Relaxed surfaces of SiCe6O12 (R-3)

Miller indices refer to the conventional cell with roughly a = 10.0 Å, c = 9.4 Å. A slab's termination, or an adsorbate's site, needn't be the most stable one. Unless it was free, the lattice is the bulk crystal's, which may come from another functional.

A (21-31) slab (24 Ce, 48 O and 4 Si atoms, net moment 16 μB), relaxed in PBEsol:
76
Lattice="6.4959 0 0 2.9669 13.2848 0 0 0 27.2148" pbc="T T F"
O 6.423 7.71 8.119
O 3.172 9.52 8.116
O 6.279 11.644 8.19
O 3.067 5.846 8.288
O 0.552 0.366 8.787
Ce 7.447 9.625 8.769
Ce 4.547 0.091 8.927
O 2.75 1.693 8.885
Ce 3.939 3.844 9.029
Ce 4.275 7.689 8.955
Ce 4.171 11.384 8.988
Ce 7.572 6.071 9.22
Si 1.072 1.91 9.422
O 5.777 2.353 9.396
O 1.519 3.682 9.567
O 5.411 5.667 9.67
O 8.446 11.394 9.784
O 5.366 9.535 9.882
O 8.265 8.07 10.307
O 4.221 0.111 11.115
O 1.126 1.653 11.11
O 4.067 3.911 11.235
O 4.145 11.587 11.31
O 1.445 5.943 11.608
O 3.796 7.357 11.648
Ce 5.319 1.951 11.892
Ce 5.428 5.758 11.95
Ce 1.998 3.709 12.065
Si 2.006 7.675 12.068
Ce 4.972 9.503 12.082
Ce 8.482 11.6 12.119
Ce 5.132 13.276 12.388
O 6.671 7.938 12.476
O 2.532 9.375 12.539
O 6.349 3.704 12.83
O 6.401 11.343 12.845
O 3.298 1.885 13.027
O 6.284 0.363 13.347
O 2.19 7.274 13.867
O 5.176 5.752 14.187
O 2.125 3.933 14.385
O 5.04 9.578 14.37
O 8.909 11.546 14.676
O 4.77 12.983 14.738
Ce 6.308 7.645 14.827
Ce 6.476 3.928 15.15
Ce 2.958 9.322 15.095
Ce 6.468 11.418 15.132
Si 9.435 13.247 15.147
Ce 3.046 1.878 15.265
Ce 3.155 5.686 15.322
O 4.678 0.279 15.567
O 0.533 1.694 15.607
O 7.296 9.335 15.905
O 4.407 3.725 15.98
O 7.348 5.983 16.105
O 4.252 7.526 16.1
O 3.176 12.851 16.908
O 6.075 11.386 17.333
O 2.995 9.527 17.431
O 3.063 1.969 17.545
O 6.955 3.954 17.648
O 2.697 5.284 17.819
Si 7.401 5.727 17.793
Ce 0.902 1.566 17.995
Ce 4.535 3.792 18.186
Ce 7.27 9.537 18.227
O 5.724 5.944 18.33
Ce 3.927 7.545 18.288
Ce 7.166 13.233 18.26
O 7.922 7.27 18.428
Ce 3.994 11.296 18.446
O 5.407 1.791 18.927
O 5.162 9.277 19.024
O 8.269 11.401 19.099
O 5.017 13.211 19.096

A (10-10) slab (24 Ce, 48 O and 4 Si atoms, net moment 16 μB), relaxed in PBEsol:
76
Lattice="9.3833 0 0 0 9.8612 0 0 0 27.4933" pbc="T T F"
O 8.061 8.511 8.009
Ce 6.042 8.528 8.243
O 5.363 0.833 8.446
O 3.744 8.476 8.353
O 0.903 0.77 8.456
Ce 3.106 0.723 8.924
Ce 0.191 2.771 9.04
O 2.459 2.873 9.167
O 7.328 3.916 9.164
O 5.638 6.321 9.513
O 0.875 6.994 9.836
Ce 9.217 9.058 9.798
Si 6.379 4.931 10.022
Ce 3.034 7.294 10.044
Ce 6.285 1.638 10.311
O 6.747 9.192 10.268
O 8.634 1.425 10.511
O 5.294 3.903 10.776
O 2.159 9.388 10.8
O 4.106 1.096 11.114
O 0.677 3.683 11.058
Ce 3.036 3.349 11.264
O 7.254 5.491 11.334
O 2.563 5.646 11.474
Ce 0.201 5.795 11.673
Ce 6.352 7.674 11.871
O 8.681 7.901 11.881
O 4.101 8.308 11.969
Si 3.1 0.024 12.306
O 6.869 2.087 12.525
O 2.092 1.539 12.618
Ce 9.27 2.296 12.691
Ce 6.209 4.166 13.16
O 3.821 4.152 13.312
Ce 3.221 6.443 13.493
O 2.14 8.785 13.485
O 5.564 6.27 13.57
O 8.432 4.411 13.738
O 4.079 0.52 13.756
O 6.947 8.522 13.923
O 0.987 6.007 14.008
Ce 9.29 8.349 14
O 8.69 0.779 14.182
Ce 6.302 0.764 14.333
Ce 3.241 2.635 14.802
O 1.035 3.391 14.876
O 5.642 2.844 14.969
Si 0.027 4.907 15.187
O 8.41 6.484 15.524
O 3.83 6.891 15.612
Ce 6.159 7.117 15.623
Ce 2.927 8.996 15.821
O 0.565 9.146 16.02
Ce 0.092 1.581 16.229
O 5.257 9.301 16.159
O 2.451 1.248 16.435
O 8.405 3.835 16.379
O 7.217 1.028 16.717
O 0.969 5.404 16.694
O 3.877 3.505 16.983
Ce 6.226 3.293 17.183
O 5.764 5.6 17.225
Ce 0.094 7.498 17.449
Si 6.132 0 17.471
Ce 3.294 5.734 17.695
O 2.253 7.798 17.657
O 6.873 8.471 17.98
O 5.183 1.015 18.329
O 0.668 2.058 18.326
Ce 2.937 2.16 18.453
Ce 0.021 4.208 18.57
O 7.148 4.097 19.048
O 2.225 4.161 19.037
O 8.767 6.316 19.141
Ce 6.469 6.264 19.25
O 4.45 6.281 19.484

A (11-20) slab (18 Ce, 36 O and 3 Si atoms, net moment 12 μB), relaxed in PBEsol with the first 23 atoms held:
57
Lattice="6.4959 0 0 -1.978 8.224 0 0 0 30.0988" pbc="T T F"
O -0.446 2.691 12.116
O 1.118 0.148 12.448
Ce 2.019 2.376 12.44
O 3.711 3.976 12.721
Si -0.989 4.112 13.189
O 0.807 4.248 13.657
Ce 2.499 5.848 13.938
O 3.4 8.076 13.93
O 4.964 5.533 14.262
O 2.267 1.561 14.497
O 5.339 3.082 14.73
Ce -0.99 7.764 14.737
O 1.125 7.281 15.238
Ce 4.37 1.084 15.487
Ce 1.137 3.028 15.822
O 2.404 5.055 16.07
O 0.168 1.03 16.579
Ce 4.519 4.571 16.571
O 3.24 2.551 16.811
O -1.435 6.803 17.047
O 0.129 4.26 17.378
Ce 1.031 6.488 17.37
O 2.722 8.088 17.651
O 5.159 0.306 7.752
O 1.513 0.465 8.55
Si 6.4 0.285 8.778
Ce 3.548 1.696 8.812
O 4.387 3.796 8.982
O 1.143 5.614 9.544
O 5.892 1.559 9.741
O 4.342 7.253 9.906
Ce -0.09 3.767 9.975
O 2.043 3.166 10.289
Ce 3.218 5.154 10.363
Ce 0.163 7.149 10.777
O 3.379 0.908 10.912
O -0.8 5.166 11.68
Ce 5.431 0.467 11.764
O 2.222 6.637 11.85
Si 0.015 0 18.09
O 1.815 0.157 18.585
O 4.394 3.917 18.848
Ce 3.489 1.745 18.894
O 5.939 1.411 19.161
O 1.37 5.653 19.417
O 4.338 7.208 19.583
Ce 0.07 3.63 19.698
Ce 3.457 5.25 20.386
O 2.248 3.199 20.45
Ce 0.307 7.028 20.895
O 3.445 0.913 21.1
O -0.878 5.147 21.08
Ce 5.633 0.364 21.318
O -0.036 2.427 21.767
O 2.435 6.662 21.752
Ce 1.974 2.081 22.325
O 1.135 0.081 22.386

A (10-11) slab (12 Ce, 24 O and 2 Si atoms, net moment 8 μB), relaxed in PBEsol with the first 15 atoms held:
38
Lattice="6.4959 0 0 -0.989 6.4202 0 0 0 28.003" pbc="T T F"
O 3.103 1.609 11.732
Ce 0.988 2.303 11.782
Ce 2.019 5.884 12.488
O -0.446 6.334 12.523
O 2.267 3.782 13.18
Ce 4.37 2.716 13.448
O 4.7 0.273 13.897
O 0.168 1.843 14.106
Si 0 0 14.301
O 5.339 4.577 14.497
O 0.807 6.148 14.706
Ce 1.137 3.704 15.155
O 3.24 2.638 15.423
O 5.953 0.086 16.08
Ce 3.487 0.536 16.115
O 1.207 2.478 7.884
O -0.191 5.857 8.154
Si 1.306 0.976 8.493
O 2.92 0.621 8.637
Ce 2.008 4.576 8.616
O 4.004 3.728 9.084
Ce 4.449 1.721 9.846
O 0.368 1.135 9.909
Ce 5.421 5.168 10.378
O 1.114 4.38 10.6
O 3.446 5.977 10.658
O 5.375 3.117 11.492
Ce 4.535 4.122 16.854
O 2.403 4.8 16.918
O 0.122 3.206 17.062
O 2.093 0.494 17.964
O 4.347 1.977 18.032
Ce -0.037 1.116 18.06
O 5.389 5.29 18.619
Ce 1.014 4.646 18.817
O 1.083 2.468 19.629
Ce 3.008 1.478 19.766
O 1.913 5.927 20.351

A (3-1-21) slab (24 Ce, 48 O and 4 Si atoms, net moment 16 μB), relaxed in PBEsol with the first 36 atoms held:
76
Lattice="6.4959 0 0 -2.9669 13.2848 0 0 0 29.8708" pbc="T T F"
Ce 0.042 11.951 12.069
O 0.168 1.529 12.361
Ce 1.137 3.664 12.399
O 3.4 9.054 12.517
O 4.7 0.048 12.924
O 3.24 2.854 13.141
Ce -0.99 8.465 13.15
Si 0 0 13.409
O 2.404 5.455 13.382
O 1.125 7.83 13.436
Ce 4.519 4.82 13.668
O 0.289 10.431 13.677
O -1.171 13.237 13.895
O 0.129 4.231 14.302
Ce 2.392 9.621 14.419
O 3.361 11.756 14.458
Ce 3.487 1.334 14.749
O 5.953 0.921 14.933
O -1.435 6.715 14.938
Ce 1.031 6.302 15.121
O -1.81 9.165 15.413
Ce -0.841 11.301 15.452
O 4.389 3.406 15.569
O 2.722 7.684 15.976
Ce -0.001 2.817 16.203
O 1.262 10.491 16.194
O 0.426 13.091 16.435
O 2.114 2.182 16.488
Si 4.518 7.637 16.462
O 1.278 4.782 16.729
Ce 2.541 12.456 16.72
O -0.182 7.589 16.947
O -1.849 11.867 17.354
Ce 3.381 3.972 17.472
O 4.35 6.108 17.51
Ce 1.51 8.971 17.802
O 0.509 10.634 7.977
Ce 1.423 12.454 8.721
O 3.561 12.08 9.122
O 5.294 1.244 9.414
Ce 0.322 9.049 9.358
O -0.854 6.824 9.516
O 2.342 8.492 9.976
Ce 0.785 0.744 10.249
O 2.962 0.092 10.272
O 1.401 11.056 10.484
O 2.052 2.657 10.601
Ce 3.515 10.431 10.636
Si -0.791 5.821 10.765
Ce 4.132 2.069 11.106
O 5.185 4.254 11.099
O -0.864 9.756 11.137
O 0.785 5.672 11.218
Ce 2.462 7.096 11.698
O -2.429 12.332 11.93
O 4.798 6.562 11.999
O 6.216 1.074 17.872
O 3.98 8.589 17.94
Ce 2.056 0.541 18.173
O 3.733 1.964 18.653
O 2.415 11.166 18.734
O -0.667 3.383 18.772
Ce 0.386 5.567 18.764
Si 5.309 1.815 19.106
Ce -1.964 10.49 19.235
O 2.466 4.98 19.27
O 0.151 9.865 19.387
Ce 3.733 6.892 19.622
O 1.556 7.545 19.598
O -0.79 12.43 19.894
O 5.372 0.813 20.354
O -0.776 6.393 20.457
Ce 1.229 11.872 20.513
O 4.486 8.841 20.749
Ce 0.128 8.467 21.15
O 1.042 10.288 21.893
